Relaxed structures from a DFT study of interstitial O in a stack of amorphous ZrO2 between Pt(111) electrodes

They can include metastable forms and reference structures, such as a clean host or a free molecule. Learned potentials proposed many of the starting structures, and made any amorphous part.

A periodic cell (O91Pt75Zr45), relaxed in r2SCAN:
211
Lattice="10.0476 0 0 0.3865 10.0402 0 0.5247 0.1948 28.5587" pbc="T T T"
Pt 5.521 2.545 0.042
Pt 8.248 3.211 0.047
Pt 0.842 3.844 0.001
Pt 3.567 4.532 0.043
Pt 6.263 5.238 0.023
Pt 4.379 7.186 0.037
Pt 8.999 5.834 0.135
Pt 5.177 9.901 0.108
Pt 7.054 7.899 0.219
Pt 9.037 0.043 2.249
Pt 1.71 0.708 2.202
Pt 1.32 8.084 2.188
Pt 4.345 1.443 2.288
Pt 7.085 2.09 2.33
Pt 9.779 2.729 2.334
Pt 2.433 3.422 2.313
Pt 5.163 4.127 2.323
Pt 3.21 6.083 2.322
Pt 4.016 8.76 2.349
Pt 7.844 4.76 2.404
Pt 0.549 5.424 2.383
Pt 5.929 6.772 2.414
Pt 8.668 7.423 2.412
Pt 6.73 9.494 2.377
Pt 1.293 2.283 4.508
Pt 0.92 9.64 4.527
Pt 3.208 0.278 4.553
Pt 5.929 0.974 4.567
Pt 8.63 1.614 4.572
Pt 3.996 2.983 4.551
Pt 6.719 3.632 4.623
Pt 9.427 4.321 4.614
Pt 2.085 4.991 4.638
Pt 4.775 5.646 4.611
Pt 2.82 7.659 4.568
Pt 5.571 8.329 4.608
Pt 8.296 9.016 4.614
Pt 7.526 6.327 4.679
Pt 10.209 7.011 4.681
Pt 10.184 1.177 6.774
Pt 2.826 1.832 6.763
Pt 5.551 2.528 6.809
Pt 0.934 3.838 6.826
Pt 4.399 7.216 6.798
Pt 5.169 9.909 6.78
Pt 7.502 0.547 6.89
Pt 8.267 3.191 6.885
Pt 3.63 4.527 6.911
Pt 6.34 5.189 6.855
Pt 1.693 6.541 6.93
Pt 7.113 7.899 6.87
Pt 2.404 9.185 6.879
Pt 9.062 5.856 6.979
Pt 9.747 8.555 7.01
Pt 1.716 0.593 9.036
Pt 4.435 1.403 9.076
Pt 9.677 2.758 9.072
Pt 2.609 3.444 9.109
Pt 5.941 6.751 9.107
Pt 4.076 8.79 9.071
Pt 8.99 0.107 9.242
Pt 5.232 4.06 9.191
Pt 7.807 4.704 9.223
Pt 0.518 5.345 9.177
Pt 3.297 6.186 9.165
Pt 6.701 9.454 9.153
Pt 7.031 2.07 9.271
Pt 8.523 7.367 9.339
Pt 1.204 8.035 9.251
O 1.329 2.228 10.272
O 0.901 5.028 11.182
O 9.288 0.52 11.344
O 3.547 6.584 11.268
O 0.929 7.959 11.275
O 8.172 6.995 11.425
Zr 2.861 4.615 11.748
Zr 5.741 6.457 11.742
O 3.35 0.102 11.867
Zr 9.101 5 12.067
Zr 2.774 8.376 12.117
Zr 9.217 8.69 12.25
O 7.308 9.784 12.207
Zr 1.111 1.555 12.293
Zr 7.797 1.775 12.297
O 7.414 3.845 12.277
O 4.869 4.715 12.322
O 9.688 2.911 12.564
O 2.723 2.788 12.654
O 5.043 8.023 12.899
O 1.359 9.738 13.045
Zr 5.017 0.207 13.052
O 5.842 2.032 13.131
O 6.67 6.065 13.477
O 2.351 5.118 13.632
O 9.715 5.955 13.59
Zr 6.086 4.041 13.939
O 2.439 7.736 13.971
O 8.287 1.163 14.13
O 9.298 8.501 14.182
O 1.199 1.741 14.489
O 3.556 0.259 14.611
Zr 2.472 3.349 14.719
Zr 1.142 6.315 14.929
Zr 5.693 7.365 14.872
O 6.317 9.477 14.938
O 4.481 3.363 15.083
Zr 1.992 9.642 15.09
O 7.826 3.873 15.156
Zr 9.327 2.392 15.44
O 0.636 4.075 15.376
O 5.634 5.461 15.712
Zr 8.333 9.357 15.741
O 7.428 7.349 15.833
O 9.925 0.324 16.02
O 1.422 7.968 16.189
O 2.56 5.523 16.309
O 4.389 7.951 16.32
Zr 4.949 10.061 16.518
Zr 7.637 5.451 16.609
O 9.631 5.866 16.832
O 7.73 1.173 16.876
O 2.629 3.074 16.887
O 2.612 0.169 17.102
Zr 4.56 4.142 17.082
O 9.797 2.661 17.428
O 4.864 1.777 17.45
Zr 1 4.39 17.535
O 8.987 8.696 17.539
O 6.524 3.914 17.586
Zr 2.761 7.404 17.653
O 6.18 9.241 17.936
Zr 9.647 0.456 18.108
O 4.363 5.903 18.294
O 1.468 6.198 18.523
O 7.562 6.409 18.472
Zr 2.823 1.842 18.635
Zr 6.714 1.977 18.592
Zr 9.688 7.204 18.786
O 1.099 8.698 18.801
Zr 5.687 7.672 19.055
O 4.322 3.325 19.211
O 1.741 3.541 19.226
O 1.11 1.014 19.309
O 3.731 8.18 19.309
O 8.23 0.657 19.518
O 9.651 5.165 19.7
O 7.484 3.235 19.967
O 3.369 0.764 20.331
O 5.883 1.171 20.27
Zr 4.208 5 20.303
Zr 7.704 5.085 20.266
O 5.925 5.992 20.323
O 8.665 7.963 20.536
Zr 2.138 9.36 20.528
O 6.05 8.555 20.915
O 2.458 5.492 21.016
Zr 0.951 4.134 21.056
Zr 7.617 9.849 21.106
O 1.066 7.651 21.297
Zr 4.455 1.777 21.698
O 2.273 2.758 21.786
O 0.665 0.279 21.927
O 4.949 3.753 21.887
O 8.175 5.582 22.17
O 4.44 6.418 22.187
O 3.349 8.702 22.151
O 9.762 3.073 22.335
Zr 9.42 7.315 22.445
O 6.01 0.652 22.689
O 10.626 5.496 22.71
Zr 2.391 6.752 22.714
Zr 5.163 8.3 22.774
O 8.2 8.943 23.027
Zr 1.157 1.668 23.13
O 3.381 1.353 23.507
Zr 5.125 5.029 23.547
Zr 9.039 4.34 23.791
O 2.999 4.968 23.818
O 1.006 7.874 23.874
O 6.91 4.039 24.025
O 6.028 6.822 24.086
O 8.963 1.277 24.205
O 9.034 6.259 24.548
O 3.603 7.542 24.53
Zr 7.137 0.226 24.608
O 5.446 9.365 24.604
O 0.904 3.334 24.838
O 1.433 0.542 25.131
Zr 3.791 0.913 25.38
O 5.762 1.748 25.36
O 4.743 4.567 25.549
Zr 1.908 8.405 25.533
Zr 2.582 4.434 25.683
O 8.608 3.586 25.847
Zr 5.341 7.641 25.827
O 7.327 8.495 25.84
Zr 9.802 1.823 25.955
Zr 6.547 3.587 26.007
Zr 8.599 7.015 26.264
O 3.166 2.539 26.411
O 2.105 6.326 26.383
O 8.071 0.849 26.486
O 6.832 5.84 26.525
O 10.138 8.399 26.501
O 3.707 9.178 26.473
Pt 3.333 2.105 28.446
Pt 7.957 0.731 28.516
Pt 0.644 1.391 28.539
Pt 2.165 6.64 28.464
Pt 10.328 8.732 28.535
Pt 3.057 9.413 28.468

A periodic cell (O91Pt75Zr45), relaxed in r2SCAN:
211
Lattice="10.0476 0 0 0.3865 10.0402 0 0.5247 0.1948 28.5587" pbc="T T T"
Pt 5.514 2.52 0.045
Pt 8.238 3.19 0.027
Pt 0.838 3.82 0.008
Pt 6.261 5.22 0.023
Pt 4.37 7.174 0.023
Pt 3.575 4.519 0.066
Pt 8.996 5.808 0.125
Pt 5.159 9.881 0.098
Pt 7.032 7.884 0.209
Pt 1.682 0.682 2.237
Pt 1.297 8.077 2.197
Pt 9.026 0.021 2.266
Pt 4.326 1.415 2.293
Pt 7.097 2.062 2.309
Pt 9.78 2.703 2.335
Pt 2.414 3.387 2.333
Pt 5.15 4.078 2.33
Pt 3.185 6.069 2.303
Pt 4.001 8.751 2.342
Pt 7.838 4.723 2.385
Pt 0.538 5.396 2.38
Pt 5.908 6.738 2.4
Pt 8.651 7.397 2.392
Pt 6.718 9.481 2.37
Pt 2.81 7.632 4.538
Pt 3.192 0.253 4.575
Pt 5.926 0.955 4.563
Pt 8.615 1.568 4.587
Pt 1.271 2.24 4.555
Pt 3.976 2.951 4.568
Pt 6.698 3.605 4.613
Pt 9.419 4.279 4.608
Pt 2.07 4.956 4.638
Pt 4.765 5.624 4.581
Pt 7.513 6.282 4.643
Pt 5.557 8.312 4.582
Pt 8.28 8.981 4.609
Pt 0.899 9.611 4.608
Pt 10.199 6.978 4.655
Pt 2.822 1.79 6.808
Pt 5.551 2.474 6.812
Pt 8.268 3.133 6.838
Pt 0.943 3.808 6.837
Pt 4.386 7.209 6.769
Pt 7.097 7.857 6.822
Pt 5.166 9.87 6.789
Pt 7.493 0.485 6.943
Pt 10.179 1.127 6.856
Pt 3.635 4.514 6.875
Pt 6.342 5.136 6.85
Pt 9.062 5.808 6.944
Pt 1.691 6.535 6.906
Pt 2.4 9.186 6.933
Pt 9.743 8.503 7.01
Pt 5.976 6.563 8.982
Pt 3.896 8.813 9.046
Pt 4.399 1.381 9.101
Pt 9.818 2.724 9.113
Pt 3.296 6.103 9.107
Pt 6.783 9.483 9.115
Pt 2.529 3.341 9.168
Pt 5.2 3.949 9.18
Pt 7.883 4.603 9.191
Pt 0.583 5.334 9.166
Pt 9.054 0.133 9.297
Pt 1.685 0.792 9.301
Pt 7.092 2.057 9.271
Pt 8.572 7.326 9.256
Pt 1.21 8.11 9.27
O 5.571 8.212 10.255
O 0.991 5.083 11.149
O 3.587 6.603 11.211
O 0.943 7.928 11.29
O 9.268 0.37 11.359
O 8.115 6.947 11.356
Zr 2.949 4.627 11.711
Zr 5.799 6.578 11.747
O 3.429 0.11 11.886
Zr 9.154 4.963 11.941
Zr 1.244 1.502 12.057
Zr 2.831 8.374 12.093
O 9.794 2.838 12.195
Zr 7.849 1.712 12.289
O 4.956 4.746 12.252
Zr 9.22 8.55 12.284
O 7.35 9.696 12.33
O 7.527 3.803 12.363
O 2.737 2.785 12.586
O 4.993 8.02 13.01
O 1.462 9.798 12.976
Zr 5.054 0.198 13.105
O 5.875 2.023 13.097
O 9.737 6.038 13.425
O 6.674 6.11 13.491
O 2.359 5.122 13.591
Zr 6.119 4.057 13.9
O 2.407 7.756 13.937
O 8.348 1.218 14.121
O 9.456 8.53 14.236
O 1.175 1.772 14.433
O 3.558 0.236 14.652
Zr 2.455 3.353 14.666
Zr 1.118 6.365 14.873
Zr 5.709 7.368 14.921
O 4.478 3.396 15.019
O 6.337 9.496 15.002
Zr 1.958 9.692 15.025
O 7.839 3.885 15.175
O 0.623 4.107 15.326
Zr 9.352 2.417 15.474
O 5.657 5.459 15.725
Zr 8.372 9.374 15.748
O 7.475 7.359 15.814
O 9.95 0.367 16.05
O 1.454 8.014 16.163
O 2.512 5.586 16.269
O 4.503 7.931 16.481
Zr 7.654 5.448 16.612
Zr 4.95 10.077 16.565
O 9.639 5.894 16.811
O 7.76 1.191 16.89
O 2.638 3.106 16.855
Zr 4.593 4.111 17.049
O 2.628 0.198 17.149
O 4.889 1.837 17.39
O 9.829 2.705 17.445
Zr 1.029 4.435 17.498
O 8.985 8.716 17.539
O 6.546 3.927 17.614
Zr 2.737 7.407 17.633
O 6.181 9.346 18.044
Zr 9.647 0.481 18.13
O 4.301 5.832 18.272
O 1.447 6.219 18.53
O 7.555 6.437 18.463
Zr 2.805 1.863 18.633
Zr 6.705 1.973 18.607
Zr 9.672 7.219 18.799
O 1.084 8.724 18.803
Zr 5.649 7.676 19
O 4.344 3.266 19.243
O 1.771 3.597 19.204
O 1.094 1.054 19.342
O 3.704 8.14 19.32
O 8.224 0.658 19.531
O 9.625 5.189 19.712
O 7.495 3.231 19.975
O 3.369 0.745 20.304
O 5.882 1.182 20.291
Zr 4.172 4.982 20.271
Zr 7.669 5.089 20.253
O 5.883 5.991 20.275
O 8.66 7.966 20.541
Zr 2.134 9.364 20.525
O 6.037 8.534 20.891
Zr 0.927 4.137 21.034
O 2.438 5.483 21.024
Zr 7.591 9.831 21.099
O 1.057 7.65 21.292
Zr 4.435 1.778 21.678
O 2.259 2.747 21.751
O 0.664 0.268 21.936
O 4.937 3.752 21.883
O 8.141 5.578 22.162
O 4.427 6.412 22.179
O 3.342 8.704 22.157
O 9.753 3.067 22.326
Zr 9.405 7.305 22.438
O 5.966 0.61 22.686
O 10.6 5.489 22.696
Zr 2.378 6.749 22.705
Zr 5.16 8.295 22.754
O 8.174 8.925 23.028
Zr 1.153 1.675 23.115
O 3.362 1.376 23.509
Zr 5.099 5.02 23.536
Zr 9.014 4.328 23.775
O 2.975 4.96 23.813
O 0.983 7.862 23.869
O 6.889 4.029 24.023
O 6.004 6.812 24.086
O 8.925 1.274 24.198
O 9.015 6.242 24.542
O 3.573 7.525 24.538
Zr 7.111 0.206 24.603
O 5.417 9.353 24.605
O 0.887 3.32 24.831
O 1.406 0.531 25.125
Zr 3.773 0.909 25.374
O 5.746 1.733 25.363
O 4.718 4.55 25.546
Zr 1.884 8.4 25.525
Zr 2.562 4.418 25.675
O 8.592 3.568 25.844
Zr 5.307 7.633 25.817
O 7.305 8.478 25.84
Zr 9.783 1.803 25.94
Zr 6.529 3.579 25.999
Zr 8.576 6.997 26.256
O 3.14 2.524 26.421
O 2.087 6.31 26.387
O 8.064 0.816 26.48
O 6.817 5.81 26.528
O 10.12 8.373 26.503
O 3.678 9.177 26.474
Pt 7.948 0.707 28.502
Pt 0.638 1.366 28.548
Pt 3.335 2.095 28.461
Pt 2.167 6.613 28.454
Pt 10.313 8.701 28.54
Pt 3.035 9.39 28.475

A periodic cell (O91Pt75Zr45), relaxed in r2SCAN:
211
Lattice="10.0476 0 0 0.3865 10.0402 0 0.5247 0.1948 28.5587" pbc="T T T"
Pt 0.095 1.197 0.002
Pt 0.816 3.842 0.028
Pt 6.238 5.239 0.014
Pt 4.35 7.193 0.017
Pt 5.499 2.538 0.062
Pt 8.223 3.214 0.06
Pt 3.542 4.536 0.063
Pt 8.979 5.833 0.103
Pt 5.149 9.899 0.101
Pt 7.028 7.892 0.199
Pt 1.689 0.702 2.222
Pt 1.3 8.086 2.15
Pt 9.03 0.033 2.265
Pt 4.329 1.428 2.298
Pt 7.092 2.081 2.343
Pt 2.414 3.402 2.338
Pt 5.154 4.106 2.313
Pt 3.18 6.079 2.301
Pt 3.992 8.762 2.33
Pt 9.775 2.711 2.381
Pt 7.847 4.75 2.397
Pt 0.528 5.408 2.388
Pt 5.906 6.76 2.389
Pt 8.654 7.42 2.381
Pt 6.72 9.495 2.355
Pt 2.792 7.633 4.514
Pt 3.202 0.268 4.563
Pt 5.94 0.96 4.566
Pt 8.641 1.605 4.639
Pt 1.282 2.263 4.587
Pt 3.998 2.962 4.554
Pt 6.726 3.618 4.613
Pt 2.048 4.953 4.646
Pt 4.767 5.637 4.561
Pt 7.519 6.313 4.638
Pt 10.185 6.995 4.644
Pt 5.559 8.324 4.572
Pt 8.285 9.012 4.598
Pt 0.905 9.64 4.567
Pt 9.408 4.294 4.667
Pt 4.363 7.218 6.748
Pt 2.834 1.807 6.803
Pt 5.563 2.495 6.797
Pt 3.6 4.514 6.831
Pt 6.309 5.18 6.805
Pt 7.124 7.893 6.814
Pt 2.402 9.192 6.849
Pt 5.179 9.888 6.773
Pt 7.519 0.506 6.92
Pt 10.186 1.157 6.927
Pt 0.907 3.802 6.909
Pt 1.671 6.533 6.893
Pt 8.274 3.156 6.963
Pt 9.041 5.83 6.979
Pt 9.767 8.527 6.981
Pt 5.93 6.807 8.998
Pt 4.382 1.382 9.115
Pt 5.096 4.01 9.089
Pt 7.756 4.672 9.125
Pt 3.307 6.134 9.106
Pt 4.002 8.822 9.051
Pt 6.656 9.439 9.144
Pt 1.717 0.728 9.248
Pt 7.011 2.003 9.237
Pt 2.493 3.323 9.17
Pt 0.576 5.34 9.171
Pt 1.285 8.1 9.221
Pt 8.999 0.079 9.309
Pt 9.79 2.702 9.322
Pt 8.587 7.415 9.257
O 7.254 4.763 11.055
O 0.94 5.124 11.146
O 3.684 6.52 11.195
O 1.117 7.88 11.248
O 8.32 7.061 11.295
O 9.331 0.195 11.368
O 9.828 2.697 11.476
Zr 2.896 4.61 11.703
Zr 5.869 6.276 11.654
O 3.454 0.094 11.871
Zr 1.396 1.385 11.989
Zr 9.102 4.918 11.973
Zr 2.957 8.296 12.121
Zr 7.948 1.535 12.316
O 4.909 4.629 12.37
Zr 9.447 8.396 12.37
O 7.412 9.624 12.382
O 2.756 2.759 12.549
O 5.972 1.998 12.946
O 5.13 7.955 12.886
O 1.531 9.71 12.953
Zr 5.131 0.151 13.086
O 8.16 3.477 13.125
O 9.748 6.221 13.313
O 6.796 5.929 13.441
O 2.246 5.079 13.544
Zr 6.224 3.951 13.927
O 2.46 7.686 13.936
O 8.386 1.012 14.178
O 1.089 1.811 14.242
O 9.729 8.465 14.408
O 3.556 0.223 14.62
Zr 2.409 3.347 14.641
Zr 5.775 7.314 14.828
O 4.5 3.317 14.945
Zr 1.042 6.425 14.879
O 6.365 9.477 14.96
Zr 1.949 9.634 15.023
O 0.551 4.084 15.293
Zr 9.288 2.417 15.47
O 7.691 3.768 15.525
O 5.687 5.416 15.725
O 7.524 7.334 15.747
Zr 8.419 9.352 15.743
O 10.031 0.41 16.069
O 2.448 5.534 16.153
O 1.59 8.004 16.224
O 4.485 7.907 16.256
Zr 4.95 10.035 16.536
Zr 7.647 5.477 16.705
O 2.662 3.062 16.826
O 9.636 5.898 16.79
O 7.804 1.163 16.921
Zr 4.681 3.949 16.947
O 2.684 0.224 17.199
O 4.963 1.84 17.412
O 9.857 2.71 17.436
Zr 1.056 4.425 17.468
O 9.053 8.702 17.527
Zr 2.927 7.192 17.566
O 6.551 4.004 17.905
O 6.234 9.284 17.915
Zr 9.696 0.486 18.125
O 4.029 5.391 18.191
O 1.437 6.242 18.494
O 7.581 6.525 18.507
Zr 2.806 1.825 18.691
Zr 6.761 1.928 18.652
Zr 9.713 7.24 18.846
O 1.068 8.778 18.892
O 1.83 3.626 19.187
O 3.971 7.902 19.184
Zr 5.955 7.86 19.285
O 1.068 1.126 19.401
O 8.286 0.664 19.553
O 4.332 2.975 19.614
O 9.565 5.137 19.656
O 5.809 5.93 20.144
O 5.892 0.981 20.232
O 7.482 3.086 20.164
Zr 4.1 4.91 20.247
Zr 7.596 4.976 20.185
O 3.33 0.608 20.345
O 8.526 8.039 20.541
Zr 2.014 9.411 20.603
Zr 0.871 4.111 20.99
O 2.375 5.473 21.004
O 6.077 8.64 21.159
Zr 7.738 9.974 21.239
O 0.904 7.602 21.259
Zr 4.5 1.812 21.563
O 2.204 2.739 21.728
O 4.922 3.78 21.94
O 0.511 0.279 21.961
O 8.062 5.549 22.084
O 3.19 8.603 22.126
O 4.384 6.373 22.163
O 9.714 3.048 22.304
Zr 9.299 7.272 22.434
O 6.227 0.954 22.724
O 10.525 5.45 22.672
Zr 2.288 6.697 22.68
Zr 5.009 8.233 22.816
Zr 1.133 1.702 23.117
O 8.233 8.965 23.108
O 3.389 1.343 23.417
Zr 5.062 5.014 23.556
Zr 8.966 4.3 23.749
O 2.931 4.978 23.837
O 0.941 7.817 23.868
O 6.863 4.043 24.049
O 5.961 6.814 24.105
O 8.95 1.348 24.209
O 8.93 6.238 24.49
O 3.559 7.574 24.512
O 5.439 9.4 24.532
Zr 7.128 0.291 24.584
O 0.882 3.323 24.807
O 1.412 0.541 25.083
Zr 3.772 0.941 25.308
O 5.717 1.766 25.418
Zr 1.872 8.425 25.487
O 4.685 4.539 25.572
Zr 2.547 4.432 25.701
Zr 5.328 7.69 25.836
O 8.593 3.608 25.85
O 7.282 8.511 25.855
Zr 9.791 1.854 25.958
Zr 6.522 3.608 26.022
Zr 8.565 7.023 26.215
O 3.093 2.513 26.412
O 2.076 6.336 26.38
O 3.696 9.214 26.439
O 8.066 0.873 26.484
O 6.798 5.851 26.524
O 10.103 8.399 26.476
Pt 2.143 6.649 28.439
Pt 3.028 9.41 28.431
Pt 7.935 0.727 28.513
Pt 3.308 2.107 28.455
Pt 10.3 8.725 28.51

A periodic cell (O91Pt75Zr45), relaxed in r2SCAN:
211
Lattice="10.0476 0 0 0.3865 10.0402 0 0.5247 0.1948 28.5587" pbc="T T T"
Pt 5.519 2.544 0.022
Pt 8.248 3.208 0.024
Pt 3.564 4.533 0.044
Pt 6.269 5.24 0.007
Pt 4.37 7.181 0.01
Pt 9.003 5.829 0.11
Pt 5.172 9.897 0.083
Pt 7.048 7.898 0.204
Pt 9.012 0.039 2.239
Pt 1.674 0.705 2.199
Pt 1.292 8.085 2.163
Pt 4.303 1.45 2.256
Pt 7.063 2.09 2.305
Pt 9.748 2.724 2.326
Pt 2.389 3.422 2.316
Pt 5.128 4.117 2.314
Pt 3.181 6.082 2.302
Pt 3.987 8.763 2.318
Pt 7.816 4.758 2.37
Pt 0.527 5.42 2.377
Pt 5.897 6.766 2.391
Pt 8.645 7.415 2.384
Pt 6.7 9.496 2.351
Pt 3.157 0.293 4.519
Pt 5.879 0.988 4.524
Pt 1.225 2.288 4.525
Pt 3.932 2.998 4.542
Pt 2.772 7.663 4.519
Pt 0.866 9.649 4.534
Pt 8.584 1.615 4.567
Pt 6.669 3.644 4.578
Pt 9.389 4.328 4.603
Pt 4.705 5.646 4.596
Pt 7.477 6.322 4.643
Pt 10.164 7.016 4.648
Pt 5.514 8.329 4.574
Pt 8.237 9.012 4.577
Pt 2.026 4.984 4.672
Pt 2.774 1.853 6.736
Pt 5.119 9.922 6.725
Pt 7.44 0.565 6.85
Pt 10.111 1.216 6.821
Pt 5.497 2.557 6.766
Pt 8.205 3.227 6.84
Pt 6.25 5.203 6.814
Pt 4.326 7.215 6.768
Pt 7.045 7.898 6.819
Pt 2.349 9.219 6.839
Pt 0.841 3.856 6.891
Pt 1.638 6.583 6.904
Pt 3.518 4.52 6.976
Pt 9.013 5.885 6.958
Pt 9.686 8.577 6.96
Pt 1.679 0.633 8.999
Pt 4.42 1.417 9.019
Pt 4.029 8.81 9.017
Pt 5.884 6.792 9.091
Pt 6.659 9.485 9.08
Pt 8.971 0.191 9.179
Pt 6.977 2.128 9.211
Pt 9.604 2.922 9.174
Pt 2.488 3.342 9.187
Pt 5.129 4.091 9.196
Pt 7.709 4.798 9.153
Pt 0.532 5.448 9.205
Pt 3.259 6.173 9.176
Pt 1.192 8.103 9.21
Pt 8.486 7.445 9.266
O 1.826 1.9 10.524
O 9.249 0.498 11.228
O 0.964 5.237 11.211
O 0.921 8.068 11.239
O 9.531 3.052 11.277
O 3.559 6.639 11.281
O 8.109 7.098 11.39
Zr 5.713 6.472 11.748
O 4.027 10.033 11.741
Zr 2.867 4.659 11.756
Zr 7.69 1.911 11.892
Zr 9.062 5.213 11.874
Zr 2.793 8.466 12.051
Zr 9.185 8.759 12.217
O 7.352 9.879 12.21
O 4.88 4.709 12.323
Zr 0.801 1.733 12.38
O 7.513 3.96 12.355
O 2.517 2.886 12.713
O 5.077 8.012 12.961
O 1.474 9.893 12.954
Zr 5.085 0.216 13.071
O 5.954 2.075 13.117
O 8.981 1.818 13.485
O 9.729 6.038 13.5
O 6.67 6.082 13.487
O 2.408 5.207 13.663
O 2.367 7.829 13.905
Zr 6.156 4.058 13.954
O 9.223 8.733 14.16
O 3.584 0.28 14.589
O 1.236 1.796 14.603
Zr 2.497 3.422 14.75
Zr 1.15 6.359 14.878
Zr 5.729 7.359 14.88
O 6.356 9.466 14.961
Zr 1.991 9.695 15.036
O 4.512 3.377 15.084
O 7.839 3.854 15.224
O 0.616 4.107 15.372
Zr 9.354 2.414 15.493
O 5.678 5.464 15.747
O 7.487 7.309 15.846
Zr 8.302 9.27 15.898
O 9.861 0.332 15.981
O 1.42 8.003 16.153
O 2.547 5.545 16.296
O 4.361 7.962 16.265
Zr 4.934 10.056 16.494
Zr 7.678 5.44 16.662
O 7.715 1.185 16.78
O 2.668 3.114 16.91
O 9.658 5.874 16.884
O 2.591 0.197 17.072
Zr 4.6 4.152 17.089
O 4.879 1.746 17.467
O 9.854 2.657 17.472
Zr 1.041 4.426 17.55
O 6.554 3.909 17.628
Zr 2.769 7.433 17.622
O 9.033 8.681 17.638
O 6.248 9.172 17.828
Zr 9.717 0.463 18.109
O 4.383 5.91 18.282
O 7.602 6.412 18.512
Zr 2.853 1.86 18.639
Zr 6.736 1.979 18.597
O 1.524 6.207 18.552
O 1.164 8.705 18.784
Zr 9.749 7.196 18.883
Zr 5.726 7.681 19.061
O 4.364 3.323 19.21
O 1.783 3.559 19.24
O 1.141 1.023 19.329
O 3.781 8.218 19.259
O 8.261 0.673 19.476
O 9.67 5.161 19.721
O 7.499 3.214 19.998
O 5.902 1.146 20.242
O 3.395 0.773 20.333
Zr 4.216 5.004 20.293
Zr 7.713 5.069 20.282
O 5.938 5.989 20.314
Zr 2.17 9.362 20.532
O 8.685 8.002 20.56
O 6.082 8.569 20.914
O 2.474 5.489 21.023
Zr 0.971 4.125 21.073
Zr 7.654 9.869 21.11
O 1.065 7.636 21.256
Zr 4.481 1.78 21.702
O 2.283 2.751 21.796
O 0.672 0.266 21.918
O 4.961 3.756 21.877
O 3.366 8.686 22.127
O 8.185 5.597 22.171
O 4.458 6.413 22.176
O 9.765 3.07 22.334
Zr 9.433 7.323 22.464
O 6.061 0.701 22.678
O 10.638 5.495 22.71
Zr 2.405 6.746 22.708
Zr 5.183 8.285 22.769
O 8.204 8.945 23.032
Zr 1.158 1.654 23.133
O 3.399 1.337 23.491
Zr 5.138 5.027 23.545
Zr 9.05 4.339 23.796
O 3.009 4.972 23.809
O 1.022 7.884 23.848
O 6.921 4.039 24.017
O 6.041 6.82 24.076
O 8.988 1.275 24.195
O 9.049 6.263 24.545
O 3.617 7.548 24.51
Zr 7.152 0.238 24.608
O 5.463 9.37 24.577
O 0.91 3.335 24.828
O 1.445 0.544 25.116
Zr 3.804 0.916 25.372
O 5.769 1.752 25.355
O 4.747 4.556 25.538
Zr 1.92 8.404 25.524
Zr 2.587 4.435 25.675
O 8.618 3.587 25.838
Zr 5.357 7.651 25.823
O 7.331 8.502 25.835
Zr 9.816 1.824 25.955
Zr 6.555 3.594 26.009
Zr 8.607 7.021 26.263
O 3.155 2.537 26.395
O 2.105 6.331 26.359
O 8.08 0.854 26.471
O 6.829 5.846 26.503
O 10.14 8.414 26.467
O 3.716 9.181 26.453
Pt 3.346 2.107 28.434
Pt 2.164 6.642 28.445
Pt 3.05 9.414 28.45
Pt 7.953 0.729 28.502
Pt 0.644 1.392 28.53
Pt 1.367 4.036 28.548
Pt 10.326 8.73 28.512
